Relaxed surfaces of La3Se2F2 (R-3m)

Miller indices refer to the conventional cell with roughly a = 4.2 Å, c = 32.4 Å. A slab's termination, or an adsorbate's site, needn't be the most stable one. Unless it was free, the lattice is the bulk crystal's, which may come from another functional.

A (0001) slab with F4La2 beyond the crystal's formula (8 F, 8 La and 4 Se atoms), relaxed in r2SCAN:
20
Lattice="4.2105 0 0 0 7.2928 0 0 0 29.6616" pbc="T T F"
La 0 0.002 7.92
F 0 5.201 8.658
F 2.105 0.792 8.761
F 2.105 3.725 10.427
F 0 7.188 10.352
La 0 4.72 11.063
La 2.105 1.313 11.236
Se 2.105 6.059 12.901
Se 0 2.438 13.026
La 0 0 14.831
La 2.105 3.646 14.831
Se 0 4.855 16.636
Se 2.105 1.234 16.761
La 2.105 5.98 18.426
La 0 2.573 18.598
F 2.105 3.568 19.234
F 0 0.105 19.309
F 2.105 6.501 20.9
F 0 2.091 21.003
La 0 7.291 21.742

A (0001) slab with F2La3 beyond the crystal's formula (8 F, 12 La and 6 Se atoms), relaxed in r2SCAN:
26
Lattice="4.2105 0 0 0 7.2928 0 0 0 35.347" pbc="T T F"
F 2.105 3.723 7.942
F 0 2.095 8.075
La 2.105 1.367 8.927
La 0 4.493 8.982
Se 2.105 6.091 10.492
La 2.105 3.654 12.325
La 0 7.256 12.354
Se 2.105 1.219 14.177
Se 0 4.852 14.19
La 0 2.421 15.972
La 2.105 6.088 15.959
F 2.105 3.645 16.878
F 0 7.28 16.894
F 0 2.432 18.469
F 2.105 6.09 18.453
La 2.105 3.657 19.375
La 0 7.282 19.388
Se 2.105 1.225 21.157
Se 0 4.858 21.17
La 0 2.423 23.022
La 2.105 6.114 22.993
Se 0 7.279 24.855
La 2.105 1.585 26.365
La 0 4.71 26.42
F 2.105 3.982 27.272
F 0 2.354 27.405

A (0001) slab with F2 beyond the crystal's formula (6 F, 6 La and 4 Se atoms), relaxed in r2SCAN:
16
Lattice="4.2105 0 0 0 7.2928 0 0 0 27.9567" pbc="T T F"
F 0 0.116 8.021
F 0 2.603 9.621
F 2.105 5.945 9.644
La 0 0.012 10.095
La 2.105 3.65 10.432
Se 2.105 1.174 12.064
Se 0 4.903 12.123
La 0 2.431 13.978
La 2.105 6.077 13.978
Se 0 7.252 15.834
Se 2.105 3.688 15.892
La 2.105 1.212 17.524
La 0 4.85 17.861
F 0 2.259 18.336
F 2.105 6.21 18.313
F 0 4.746 19.936

A (0001) slab (2 F, 3 La and 2 Se atoms), relaxed in r2SCAN:
7
Lattice="4.2105 0 0 -2.1052 3.6464 0 0 0 24.6725" pbc="T T F"
F 0 0 7.803
La 2.105 1.215 8.783
Se 0 2.431 10.496
La 0 0 12.336
Se 2.105 1.215 14.177
La 0 2.431 15.89
F 0 0 16.87

A (0001) slab with La3Se2 beyond the crystal's formula (6 F, 12 La and 8 Se atoms), relaxed in r2SCAN:
26
Lattice="4.2105 0 0 0 7.2928 0 0 0 35.347" pbc="T T F"
F 0 7.287 7.853
La 2.105 1.134 8.714
La 0 4.928 8.784
Se 0 2.415 10.45
Se 2.105 6.089 10.557
La 0 0.024 12.315
La 2.105 3.621 12.282
Se 2.105 1.22 14.211
Se 0 4.856 14.195
La 0 2.436 16.06
La 2.105 6.071 16.058
F 0 0.001 16.786
F 2.105 3.645 16.789
F 0 2.432 18.558
F 2.105 6.076 18.561
La 0 0.006 19.289
La 2.105 3.642 19.287
Se 0 4.858 21.136
Se 2.105 1.221 21.152
La 2.105 6.053 23.032
La 0 2.457 23.065
Se 0 7.281 24.79
Se 2.105 3.663 24.897
La 2.105 1.149 26.563
La 0 4.943 26.633
F 2.105 6.083 27.494

A (0001) slab with La beyond the crystal's formula (2 F, 4 La and 2 Se atoms), relaxed in r2SCAN:
8
Lattice="4.2105 0 0 -2.1052 3.6464 0 0 0 26.3146" pbc="T T F"
La 0 0 7.902
Se 2.105 1.215 9.666
La 0 2.431 11.387
F 0 0 12.428
F 0 2.431 13.887
La 0 0 14.927
Se 2.105 1.215 16.648
La 0 2.431 18.413
